Relaxed crystal structures

Cu3SiO3 (Pmma), relaxed in r2SCAN:
{"group": "Pmma", "cell": {"a": 7.23, "b": 2.799, "c": 7.682}, "sites": [["Cu", "2e", 0.25, 0, 0.0494], ["Cu", "4j", 0.076, 0.5, 0.8443], ["Si", "2e", 0.25, 0, 0.4083], ["O", "2f", 0.25, 0.5, 0.5229], ["O", "4i", 0.0719, 0, 0.2803]]}

Cu3SiO3 (P2221), relaxed in r2SCAN:
{"group": "P222_1", "cell": {"a": 5.752, "b": 7.661, "c": 4.308}, "sites": [["Cu", "2a", 0.1076, 0, 0], ["Cu", "2a", 0.663, 0, 0], ["Cu", "2c", 0, 0.269, 0.25], ["Si", "2d", 0.5, 0.372, 0.25], ["O", "2b", 0.3704, 0.5, 0], ["O", "4e", 0.3039, 0.2519, 0.4164]]}

Cu3SiO3 (P1), relaxed in r2SCAN:
{"group": "P1", "cell": {"a": 4.88, "b": 5.327, "c": 33.753, "alpha": 89.79, "beta": 90.09, "gamma": 89.83}, "sites": [["Si", "1a", 0.47, 0, 0], ["Si", "1a", 0.793, 0.6839, 0.0624], ["Si", "1a", 0.2931, 0.3471, 0.0683], ["Si", "1a", 0.9958, 0.0141, 0.1295], ["Si", "1a", 0.3066, 0.6876, 0.1896], ["Si", "1a", 0.8083, 0.353, 0.1975], ["Si", "1a", 0.497, 0.0263, 0.2571], ["Si", "1a", 0.7915, 0.6944, 0.3188], ["Si", "1a", 0.2956, 0.3539, 0.325], ["Si", "1a", 0.9691, 0.0409, 0.3868], ["O", "1a", 0.6878, 0.8138, 0.0221], ["O", "1a", 0.2855, 0.1392, 0.0336], ["O", "1a", 0.0998, 0.5805, 0.0557], ["O", "1a", 0.5999, 0.4507, 0.0748], ["O", "1a", 0.7934, 0.889, 0.0975], ["O", "1a", 0.1858, 0.2255, 0.1092], ["O", "1a", 0.1934, 0.801, 0.1485], ["O", "1a", 0.8112, 0.1389, 0.1639], ["O", "1a", 0.6122, 0.5805, 0.183], ["O", "1a", 0.1126, 0.4609, 0.2046], ["O", "1a", 0.3091, 0.9036, 0.2231], ["O", "1a", 0.6965, 0.2371, 0.2385], ["O", "1a", 0.6852, 0.8117, 0.2776], ["O", "1a", 0.298, 0.1524, 0.2896], ["O", "1a", 0.0984, 0.5873, 0.3133], ["O", "1a", 0.5993, 0.4629, 0.3323], ["O", "1a", 0.7835, 0.9057, 0.3531], ["O", "1a", 0.1936, 0.2204, 0.3653], ["O", "1a", 0.1322, 0.8278, 0.4122], ["O", "1a", 0.7781, 0.2191, 0.4142], ["O", "1a", 0.6803, 0.7774, 0.4908], ["O", "1a", 0.2213, 0.2761, 0.4905], ["O", "1a", 0.2132, 0.7753, 0.5776], ["O", "1a", 0.6872, 0.2767, 0.5776], ["O", "1a", 0.6901, 0.7757, 0.6632], ["O", "1a", 0.2136, 0.2745, 0.6634], ["O", "1a", 0.2168, 0.774, 0.7481], ["O", "1a", 0.6924, 0.2751, 0.7479], ["O", "1a", 0.2732, 0.8327, 0.9721], ["O", "1a", 0.6436, 0.2045, 0.9745], ["Cu", "1a", 0.9391, 0.5329, 0.4188], ["Cu", "1a", 0.405, 0.7854, 0.4514], ["Cu", "1a", 0.5032, 0.2638, 0.4524], ["Cu", "1a", 0.9515, 0.5271, 0.4937], ["Cu", "1a", 0.9517, 1.0261, 0.4934], ["Cu", "1a", 0.4439, 0.7764, 0.5339], ["Cu", "1a", 0.4557, 0.2764, 0.5339], ["Cu", "1a", 0.9503, 0.5259, 0.5774], ["Cu", "1a", 0.9503, 1.0261, 0.5772], ["Cu", "1a", 0.4505, 0.7755, 0.6205], ["Cu", "1a", 0.4514, 0.2756, 0.6206], ["Cu", "1a", 0.9519, 0.5251, 0.6629], ["Cu", "1a", 0.9519, 0.025, 0.6628], ["Cu", "1a", 0.4608, 0.775, 0.707], ["Cu", "1a", 0.4457, 0.2744, 0.707], ["Cu", "1a", 0.9546, 0.5246, 0.7481], ["Cu", "1a", 0.9545, 0.0245, 0.7482], ["Cu", "1a", 0.2172, 0.7723, 0.8079], ["Cu", "1a", 0.6927, 0.275, 0.8076], ["Cu", "1a", 0.1942, 0.2739, 0.8091], ["Cu", "1a", 0.7153, 0.7732, 0.8092], ["Cu", "1a", 0.4557, 0.0237, 0.8603], ["Cu", "1a", 0.9552, 0.0229, 0.8604], ["Cu", "1a", 0.4559, 0.5209, 0.8604], ["Cu", "1a", 0.9549, 0.522, 0.8608], ["Cu", "1a", 0.2204, 0.7529, 0.9143], ["Cu", "1a", 0.6902, 0.2889, 0.9154], ["Cu", "1a", 0.1942, 0.2703, 0.9103], ["Cu", "1a", 0.7169, 0.7735, 0.9103], ["Cu", "1a", 0.9618, 0.0242, 0.9639]]}

Cu3SiO3 (P21), relaxed in r2SCAN:
{"group": "P2_1", "cell": {"a": 5.324, "b": 4.83, "c": 33.653, "beta": 89.72}, "sites": [["Si", "2a", 0.8321, 0.808, 0.0038], ["Si", "2a", 0.5063, 0.4933, 0.0641], ["Si", "2a", 0.1759, 0.7933, 0.126], ["Si", "2a", 0.8345, 0.2958, 0.1322], ["Si", "2a", 0.5215, 0.9658, 0.1945], ["O", "2a", 0.9342, 0.1185, 0.0105], ["O", "2a", 0.3807, 0.3041, 0.0301], ["O", "2a", 0.7175, 0.6932, 0.045], ["O", "2a", 0.2939, 0.6849, 0.0848], ["O", "2a", 0.6333, 0.2915, 0.0965], ["O", "2a", 0.0738, 0.1053, 0.1205], ["O", "2a", 0.9377, 0.6058, 0.1389], ["O", "2a", 0.3847, 0.7789, 0.1607], ["O", "2a", 0.7026, 0.1906, 0.1725], ["O", "2a", 0.3088, 0.1311, 0.2198], ["O", "2a", 0.6991, 0.7729, 0.2219], ["O", "2a", 0.2567, 0.6769, 0.2995], ["O", "2a", 0.7566, 0.2201, 0.2998], ["O", "2a", 0.2533, 0.215, 0.3867], ["O", "2a", 0.7536, 0.6847, 0.3867], ["Cu", "2a", 0.0133, 0.936, 0.2269], ["Cu", "2a", 0.2654, 0.4006, 0.2599], ["Cu", "2a", 0.7438, 0.5013, 0.2612], ["Cu", "2a", 0.0069, 0.949, 0.3021], ["Cu", "2a", 0.5057, 0.9496, 0.3021], ["Cu", "2a", 0.2551, 0.4498, 0.344], ["Cu", "2a", 0.7551, 0.4479, 0.3442], ["Cu", "2a", 0.0036, 0.9497, 0.3867], ["Cu", "2a", 0.5034, 0.9498, 0.3866], ["Cu", "2a", 0.2516, 0.2126, 0.4466], ["Cu", "2a", 0.7517, 0.6875, 0.4466], ["Cu", "2a", 0.7515, 0.188, 0.4482], ["Cu", "2a", 0.2518, 0.7121, 0.4482], ["Cu", "2a", 0.0001, 0.4501, 0.4995], ["Cu", "2a", 0.4999, 0.4501, 0.4995]]}

Cu3SiO3 (P1), relaxed in r2SCAN:
{"group": "P1", "cell": {"a": 5.117, "b": 4.902, "c": 35.17, "alpha": 88.43, "beta": 90.58, "gamma": 89.74}, "sites": [["Si", "1a", 0.3, 0.3, 0], ["Si", "1a", 0.2003, 0.7925, 0.0495], ["Si", "1a", 0.7042, 0.6641, 0.098], ["Si", "1a", 0.788, 0.1537, 0.148], ["Si", "1a", 0.2912, 0.2608, 0.1966], ["Si", "1a", 0.2148, 0.7516, 0.2466], ["Si", "1a", 0.7185, 0.6255, 0.2953], ["Si", "1a", 0.8022, 0.1149, 0.3454], ["Si", "1a", 0.3054, 0.2293, 0.3937], ["Si", "1a", 0.2664, 0.7147, 0.4442], ["O", "1a", 0.2485, 0.6143, 0.0121], ["O", "1a", 0.227, 0.109, 0.0367], ["O", "1a", 0.9084, 0.7389, 0.0648], ["O", "1a", 0.4097, 0.7163, 0.0827], ["O", "1a", 0.7343, 0.3471, 0.1108], ["O", "1a", 0.7589, 0.8418, 0.1352], ["O", "1a", 0.0814, 0.1996, 0.1636], ["O", "1a", 0.5829, 0.2143, 0.1812], ["O", "1a", 0.2629, 0.573, 0.2095], ["O", "1a", 0.2427, 0.0686, 0.2339], ["O", "1a", 0.9235, 0.7002, 0.2623], ["O", "1a", 0.4245, 0.6768, 0.2799], ["O", "1a", 0.7501, 0.3086, 0.3082], ["O", "1a", 0.7709, 0.8034, 0.3326], ["O", "1a", 0.0954, 0.1574, 0.3612], ["O", "1a", 0.5972, 0.1778, 0.3786], ["O", "1a", 0.2712, 0.544, 0.4051], ["O", "1a", 0.2625, 1.0373, 0.4318], ["O", "1a", 1.0246, 0.6207, 0.4709], ["O", "1a", 0.5069, 0.6213, 0.4722], ["O", "1a", 0.603, 0.2615, 0.9888], ["O", "1a", 0.1068, 0.2394, 0.9644], ["O", "1a", 0.5219, 0.0922, 0.5189], ["O", "1a", 0.0183, 0.0913, 0.5185], ["O", "1a", 0.524, 0.5824, 0.5658], ["O", "1a", 0.0239, 0.5817, 0.5653], ["O", "1a", 0.5277, 0.0734, 0.6124], ["O", "1a", 0.0279, 0.0726, 0.612], ["O", "1a", 0.5316, 0.5649, 0.6582], ["O", "1a", 0.0318, 0.5631, 0.658], ["Cu", "1a", 0.2673, 0.3408, 0.4962], ["Cu", "1a", 0.7687, 0.8575, 0.4933], ["Cu", "1a", 0.2722, 0.8351, 0.5418], ["Cu", "1a", 0.7718, 0.3388, 0.542], ["Cu", "1a", 0.2759, 0.3285, 0.5893], ["Cu", "1a", 0.7759, 0.827, 0.5892], ["Cu", "1a", 0.2795, 0.8137, 0.6353], ["Cu", "1a", 0.7798, 0.3229, 0.6354], ["Cu", "1a", 0.541, 0.8122, 0.7003], ["Cu", "1a", 0.0272, 0.8113, 0.7003], ["Cu", "1a", 0.5283, 0.303, 0.7005], ["Cu", "1a", 0.0404, 0.3027, 0.7006], ["Cu", "1a", 0.2886, 0.0456, 0.7511], ["Cu", "1a", 0.7873, 0.0494, 0.7509], ["Cu", "1a", 0.2885, 0.5484, 0.7524], ["Cu", "1a", 0.7872, 0.5482, 0.7524], ["Cu", "1a", 0.5418, 0.7882, 0.8039], ["Cu", "1a", 0.0411, 0.7884, 0.8033], ["Cu", "1a", 0.5407, 0.2875, 0.8034], ["Cu", "1a", 0.0425, 0.2875, 0.8029], ["Cu", "1a", 0.2918, 0.0276, 0.8552], ["Cu", "1a", 0.798, 0.0298, 0.8548], ["Cu", "1a", 0.292, 0.5288, 0.8554], ["Cu", "1a", 0.7986, 0.5265, 0.8549], ["Cu", "1a", 0.5347, 0.768, 0.9064], ["Cu", "1a", 0.0338, 0.7696, 0.9066], ["Cu", "1a", 0.5558, 0.2679, 0.9042], ["Cu", "1a", 0.0708, 0.2685, 0.9081], ["Cu", "1a", 0.7739, -0.0013, 0.9562], ["Cu", "1a", 0.7867, 0.5173, 0.9553]]}

Cu3SiO3 (P1), relaxed in r2SCAN:
{"group": "P1", "cell": {"a": 5.063, "b": 4.925, "c": 39.545, "alpha": 88.54, "beta": 91.83, "gamma": 90.82}, "sites": [["Si", "1a", 0.277, 0.3, 0], ["Si", "1a", 0.1987, 0.7908, 0.0444], ["Si", "1a", 0.7078, 0.6742, 0.088], ["Si", "1a", 0.8101, 0.1662, 0.1323], ["Si", "1a", 0.3225, 0.2681, 0.1758], ["Si", "1a", 0.242, 0.7581, 0.2201], ["Si", "1a", 0.751, 0.6377, 0.2636], ["Si", "1a", 0.853, 0.1297, 0.3078], ["Si", "1a", 0.3655, 0.241, 0.351], ["Si", "1a", 0.3382, 0.7267, 0.3958], ["Si", "1a", 0.7703, 0.2664, 0.9547], ["O", "1a", 0.7752, 0.5343, 0.9302], ["O", "1a", 0.6892, 1.0259, 0.9292], ["O", "1a", 0.0634, 0.2123, 0.9711], ["O", "1a", 0.5688, 0.2881, 0.9852], ["O", "1a", 0.2233, 0.6053, 0.0117], ["O", "1a", 0.2569, 0.1017, 0.033], ["O", "1a", 0.9031, 0.7638, 0.0583], ["O", "1a", 0.406, 0.7019, 0.0743], ["O", "1a", 0.7587, 0.3624, 0.0996], ["O", "1a", 0.7575, 0.8576, 0.121], ["O", "1a", 0.1128, 0.1971, 0.1458], ["O", "1a", 0.6177, 0.2372, 0.1625], ["O", "1a", 0.2832, 0.5764, 0.1873], ["O", "1a", 0.2827, 0.0722, 0.2087], ["O", "1a", 0.946, 0.7165, 0.2333], ["O", "1a", 0.4494, 0.6782, 0.2504], ["O", "1a", 0.7927, 0.3244, 0.2752], ["O", "1a", 0.8098, 0.8201, 0.2964], ["O", "1a", 0.1551, 0.1677, 0.3212], ["O", "1a", 0.6603, 0.195, 0.3382], ["O", "1a", 0.328, 0.5528, 0.3613], ["O", "1a", 0.3241, 0.0466, 0.3845], ["O", "1a", 0.1071, 0.6316, 0.4212], ["O", "1a", 0.5919, 0.639, 0.4195], ["O", "1a", 0.6146, 0.1104, 0.4618], ["O", "1a", 0.1117, 0.1061, 0.4632], ["O", "1a", 0.626, 0.6017, 0.5029], ["O", "1a", 0.1265, 0.5971, 0.5054], ["O", "1a", 0.6396, 0.094, 0.5452], ["O", "1a", 0.1407, 0.0876, 0.548], ["O", "1a", 0.6571, 0.5892, 0.5827], ["O", "1a", 0.1568, 0.5814, 0.5928], ["O", "1a", 0.6637, 0.0739, 0.6269], ["Cu", "1a", 0.3577, 0.3574, 0.4424], ["Cu", "1a", 0.8557, 0.8738, 0.4398], ["Cu", "1a", 0.369, 0.8518, 0.4831], ["Cu", "1a", 0.8701, 0.3557, 0.4832], ["Cu", "1a", 0.3844, 0.3475, 0.5255], ["Cu", "1a", 0.8818, 0.843, 0.5255], ["Cu", "1a", 0.3948, 0.8388, 0.5678], ["Cu", "1a", 0.901, 0.3342, 0.5677], ["Cu", "1a", 0.4099, 0.3355, 0.6104], ["Cu", "1a", 0.9011, 0.8146, 0.61], ["Cu", "1a", 0.6761, 0.332, 0.6643], ["Cu", "1a", 0.6395, 0.8209, 0.6646], ["Cu", "1a", 0.1728, 0.3541, 0.6641], ["Cu", "1a", 0.4198, 0.0742, 0.7092], ["Cu", "1a", 0.9288, 0.0768, 0.7087], ["Cu", "1a", 0.4266, 0.5736, 0.7095], ["Cu", "1a", 0.9262, 0.5803, 0.7083], ["Cu", "1a", 0.6878, 0.3151, 0.7556], ["Cu", "1a", 0.1857, 0.3167, 0.755], ["Cu", "1a", 0.6878, 0.8175, 0.7549], ["Cu", "1a", 0.1855, 0.816, 0.7549], ["Cu", "1a", 0.4458, 0.0569, 0.8012], ["Cu", "1a", 0.9504, 0.0574, 0.8015], ["Cu", "1a", 0.4468, 0.5571, 0.801], ["Cu", "1a", 0.9497, 0.5575, 0.8011], ["Cu", "1a", 0.7088, 0.2987, 0.8471], ["Cu", "1a", 0.2107, 0.2992, 0.8482], ["Cu", "1a", 0.7084, 0.7972, 0.8464], ["Cu", "1a", 0.2108, 0.7969, 0.8483], ["Cu", "1a", 0.4303, 1.0445, 0.8939], ["Cu", "1a", 0.9501, 1.0299, 0.893], ["Cu", "1a", 0.4945, 0.5475, 0.8944], ["Cu", "1a", 1.0122, 0.5347, 0.8939]]}

Cu3SiO3 (P1), relaxed in r2SCAN:
{"group": "P1", "cell": {"a": 5.151, "b": 4.922, "c": 35.618, "alpha": 90.44, "beta": 90.7, "gamma": 91.52}, "sites": [["Si", "1a", 0.295, 0.3, 0], ["Si", "1a", 0.2729, 0.8012, 0.0518], ["Si", "1a", 0.7799, 0.7371, 0.1014], ["Si", "1a", 0.8276, 0.2376, 0.1523], ["Si", "1a", 0.3331, 0.3309, 0.2014], ["Si", "1a", 0.2718, 0.8334, 0.2515], ["Si", "1a", 0.7734, 0.7327, 0.3], ["Si", "1a", 0.8504, 0.2369, 0.3497], ["Si", "1a", 0.3573, 0.3563, 0.3977], ["Si", "1a", 0.3331, 0.8532, 0.4477], ["O", "1a", 0.1992, 0.5723, 0.0205], ["O", "1a", 0.3626, 0.0784, 0.0315], ["O", "1a", 1.0167, 0.8513, 0.0763], ["O", "1a", 0.5122, 0.7066, 0.0777], ["O", "1a", 0.8486, 0.4419, 0.1173], ["O", "1a", 0.7422, 0.9403, 0.1366], ["O", "1a", 0.1088, 0.2254, 0.1725], ["O", "1a", 0.6129, 0.3335, 0.1817], ["O", "1a", 0.2764, 0.6361, 0.2151], ["O", "1a", 0.3373, 0.139, 0.238], ["O", "1a", 0.9853, 0.8207, 0.2692], ["O", "1a", 0.4845, 0.7481, 0.2824], ["O", "1a", 0.8206, 0.4248, 0.313], ["O", "1a", 0.7991, 0.9255, 0.3368], ["O", "1a", 0.1416, 0.2689, 0.3665], ["O", "1a", 0.6444, 0.3164, 0.3814], ["O", "1a", 0.3205, 0.6702, 0.4093], ["O", "1a", 0.3259, 0.1702, 0.4351], ["O", "1a", 0.102, 0.767, 0.4763], ["O", "1a", 0.5819, 0.7709, 0.4733], ["O", "1a", 0.5998, 0.2528, 0.519], ["O", "1a", 0.096, 0.2488, 0.5212], ["O", "1a", 0.6062, 0.756, 0.5636], ["O", "1a", 0.1062, 0.7475, 0.5649], ["O", "1a", 0.1507, 0.2215, 0.8496], ["O", "1a", 0.6515, 0.3181, 0.8503], ["O", "1a", 0.082, 0.6866, 0.894], ["O", "1a", 0.5867, 0.854, 0.897], ["O", "1a", 0.066, 0.1827, 0.9718], ["O", "1a", 0.5516, 0.3687, 0.9751], ["Cu", "1a", 0.3462, 0.4946, 0.4992], ["Cu", "1a", 0.8442, 1.0101, 0.4959], ["Cu", "1a", 0.3518, 0.9951, 0.542], ["Cu", "1a", 0.8506, 0.5075, 0.5421], ["Cu", "1a", 0.6008, 0.5039, 0.6058], ["Cu", "1a", 0.1132, 0.4965, 0.6064], ["Cu", "1a", 0.6166, 1.0118, 0.6057], ["Cu", "1a", 0.1037, 1.0058, 0.6063], ["Cu", "1a", 0.3638, 0.2556, 0.6556], ["Cu", "1a", 0.8623, 0.2588, 0.6557], ["Cu", "1a", 0.3635, 0.7575, 0.6572], ["Cu", "1a", 0.862, 0.7573, 0.6573], ["Cu", "1a", 0.6167, 0.5093, 0.7071], ["Cu", "1a", 0.1174, 0.5107, 0.7074], ["Cu", "1a", 0.6168, 1.01, 0.7074], ["Cu", "1a", 0.1177, 1.0113, 0.7071], ["Cu", "1a", 0.3706, 0.2639, 0.7575], ["Cu", "1a", 0.8697, 0.2628, 0.7574], ["Cu", "1a", 0.3734, 0.7623, 0.7589], ["Cu", "1a", 0.8725, 0.7643, 0.7582], ["Cu", "1a", 0.6338, 0.5496, 0.8084], ["Cu", "1a", 0.1203, 0.4956, 0.8093], ["Cu", "1a", 0.6162, 1.0392, 0.8097], ["Cu", "1a", 0.1266, 0.9847, 0.8079], ["Cu", "1a", 0.3773, 0.5097, 0.8733], ["Cu", "1a", 0.8747, 1.0319, 0.8735], ["Cu", "1a", 0.0323, 0.4172, 0.9295], ["Cu", "1a", 0.1037, 0.9152, 0.9354], ["Cu", "1a", 0.5848, 0.629, 0.9382], ["Cu", "1a", 0.5723, 1.1247, 0.9334]]}

Cu3SiO3 (Pmc21), relaxed in r2SCAN:
{"group": "Pmc2_1", "cell": {"a": 5.276, "b": 26.65, "c": 5.302}, "sites": [["Cu", "2a", 0, 0.0004, 0.002], ["Cu", "2a", 0, 0.1635, 0.0612], ["Cu", "2a", 0, 0.1642, 0.5563], ["Cu", "2b", 0.5, 0.0005, 1], ["Cu", "2b", 0.5, 0.1534, 0.9492], ["Cu", "2b", 0.5, 0.1569, 0.4372], ["Cu", "4c", 0.2318, 0.0626, 0.7562], ["Cu", "4c", 0.2431, 0.2424, 0.3139], ["Cu", "4c", 0.2644, 0.0647, 0.2445], ["Si", "2a", 0, 0.2732, 0.7657], ["Si", "2a", 0, 0.4669, 0.3643], ["Si", "2b", 0.5, 0.3326, 0.8679], ["Si", "2b", 0.5, 0.3991, 0.3682], ["O", "2a", 0, 0.1146, 0.3073], ["O", "2a", 0, 0.2133, 0.8154], ["O", "2a", 0, 0.284, 0.4639], ["O", "2a", 0, 0.4916, 0.0863], ["O", "2b", 0.5, 0.1098, 0.6875], ["O", "2b", 0.5, 0.2046, 0.1814], ["O", "2b", 0.5, 0.3586, 0.5941], ["O", "2b", 0.5, 0.3727, 0.0947], ["O", "4c", 0.2487, 0.2983, 0.8965], ["O", "4c", 0.2503, 0.4331, 0.3951]]}
